Relaxed structures: I41/a CaWO4(001) on 4H SiC(11-20)

2 cells of CaWO4(001) on 1 of SiC(11-20), with [100] along [1-100]; the film is strained by +2.0% and −3.6% in the plane and +1.1% along its normal. The learned potential PET-MAD placed the film on the substrate, for up to three pairs of terminations. DFT then relaxed up to 6 Å on each side of the interface, with the rest of the substrate held and the rest of the film rigid, and the same atoms of each slab alone.

The strained slab of I41/a CaWO4(001) alone (14 Ca, 56 O and 14 W atoms), relaxed in r2SCAN+rVV10:
84
Lattice="5.3243 0 0 0 10.0628 0 0 0 32" pbc="T T F"
O 1.623 1.72 6.529
O 4.606 3.458 6.529
O 1.623 6.752 6.529
O 4.606 8.489 6.529
Ca 3.116 0.074 7.547
W 0.453 2.59 7.521
Ca 3.116 5.105 7.547
W 0.453 7.621 7.521
O 4.873 1.326 8.45
O 1.358 3.853 8.447
O 4.873 6.358 8.45
O 1.358 8.885 8.447
O 2.263 1.357 9.355
O 3.968 3.821 9.357
O 2.263 6.389 9.355
O 3.968 8.852 9.357
Ca 0.454 0.073 10.311
W 3.115 2.588 10.333
Ca 0.454 5.104 10.311
W 3.115 7.62 10.333
O 4.378 1.784 11.309
O 1.85 3.39 11.305
O 4.378 6.816 11.309
O 1.85 8.421 11.305
O 1.828 0.843 12.187
O 4.401 4.331 12.186
O 1.828 5.874 12.187
O 4.401 9.362 12.186
W 3.116 0.072 13.163
Ca 0.453 2.586 13.176
W 3.116 5.103 13.163
Ca 0.453 7.618 13.176
O 3.942 1.289 14.173
O 2.297 3.877 14.166
O 3.942 6.321 14.173
O 2.297 8.908 14.166
O 1.28 1.288 15.024
O 4.958 3.877 15.028
O 1.28 6.319 15.024
O 4.958 8.909 15.028
W 0.453 0.072 16.033
Ca 3.115 2.586 16.02
W 0.453 5.103 16.033
Ca 3.115 7.618 16.02
O 4.489 0.844 17.008
O 1.736 4.328 17.012
O 4.489 5.876 17.008
O 1.736 9.36 17.012
O 1.738 1.815 17.877
O 4.49 3.358 17.879
O 1.738 6.846 17.877
O 4.49 8.39 17.879
Ca 3.115 0.071 18.868
W 0.454 2.588 18.855
Ca 3.115 5.102 18.868
W 0.454 7.619 18.855
O 4.959 1.361 19.858
O 1.28 3.805 19.865
O 4.959 6.392 19.858
O 1.28 8.836 19.865
O 2.303 1.365 20.759
O 3.935 3.807 20.762
O 2.303 6.396 20.759
O 3.935 8.838 20.762
Ca 0.454 0.069 21.73
Ca 0.454 5.101 21.73
W 3.116 2.587 21.767
W 3.116 7.618 21.767
O 4.383 1.712 22.691
O 1.852 3.463 22.694
O 4.383 6.744 22.691
O 1.852 8.494 22.694
O 1.825 0.988 23.595
O 4.411 4.187 23.605
O 1.825 6.02 23.595
O 4.411 9.219 23.605
W 3.114 0.071 24.491
Ca 0.454 2.584 24.502
W 3.114 5.103 24.491
Ca 0.454 7.616 24.502
O 4.015 1.209 25.489
O 2.204 3.972 25.491
O 4.015 6.24 25.489
O 2.204 9.004 25.491
